Relaxed structures: R3m NiS(10-11) on P63/mmc Ti3Al(0001)

1 cell of NiS(10-11) on 1 of Ti3Al(0001), with [1-10-1] along [11-20]; the film is strained by +5.0% and −1.9% in the plane and −1.1% along its normal. The learned potential PET-MAD placed the film on the substrate, for up to three pairs of terminations. DFT then relaxed up to 6 Å on each side of the interface, with the rest of the substrate held and the rest of the film rigid, and the same atoms of each slab alone.

The interface (5 Al, 12 Ni, 12 S and 15 Ti atoms), relaxed in r2SCAN+rVV10:
44
Lattice="5.7405 0 0 -2.8702 4.9714 0 0 0 34.56" pbc="T T F"
Al -0.004 3.312 6.764
Ti 1.517 0.874 6.87
Ti 4.214 0.877 6.864
Ti 2.867 3.208 6.867
Ti 0.002 1.684 9.093
Al 2.871 1.658 9.149
Ti -1.413 4.133 9.095
Ti 1.416 4.131 9.092
Ti 1.465 0.846 11.434
Ti 4.276 0.846 11.434
Al 0 3.314 11.434
Ti 2.87 3.28 11.434
Ti 0.013 1.652 13.663
Ti 1.468 4.143 13.652
Al 2.873 1.649 13.809
Ti -1.438 4.139 13.785
Al 0.158 3.305 15.709
Ti 4.412 0.723 15.957
Ti 2.983 3.217 16.319
Ti 1.585 0.757 16.391
S -0.641 2.219 17.586
Ni 0.604 3.961 17.9
Ni 5.471 0.252 18.458
Ni 3.3 1.683 18.63
S 1.838 0.162 18.707
S 2.079 3.298 19.39
S 4.797 1.299 20.421
Ni 0.331 3.04 20.859
Ni 2.388 4.273 21.451
Ni 3.099 0.624 21.7
S -1.135 3.996 22.17
S 1.833 2.305 22.347
S 4.556 0.329 23.314
Ni -0.086 2.222 23.603
Ni 2.011 3.286 24.472
Ni -0.222 4.573 24.469
S 1.24 1.319 25.155
S -1.533 2.92 25.158
S 1.182 4.423 26.324
Ni -0.572 1.375 26.65
Ni 1.72 2.376 27.057
Ni -0.856 3.864 27.057
S 1.06 0.602 28.028
S 3.676 2.403 28.027

The strained slab of R3m NiS(10-11) alone (12 Ni and 12 S atoms), relaxed in r2SCAN+rVV10:
24
Lattice="5.7405 0 0 -2.8702 4.9714 0 0 0 24" pbc="T T F"
S -0.532 1.976 6.803
Ni 0.481 3.728 7.484
Ni 5.614 0.212 7.994
Ni 3.48 1.445 7.996
S 2.211 3.15 8.492
S -0.885 4.939 8.488
S 4.805 1.271 9.736
Ni 0.162 3.166 10.023
Ni 2.925 0.602 10.754
Ni 2.297 4.279 10.753
S 1.608 2.333 11.513
S -1.284 4.002 11.512
S 4.289 0.374 12.516
Ni -0.354 2.267 12.806
Ni 1.744 3.331 13.674
Ni -0.489 4.618 13.672
S 0.973 1.363 14.358
S 3.94 2.964 14.36
S 0.914 4.468 15.526
Ni 4.901 1.42 15.852
Ni 1.452 2.421 16.259
Ni -1.123 3.909 16.259
S 0.793 0.647 17.23
S 3.409 2.448 17.229
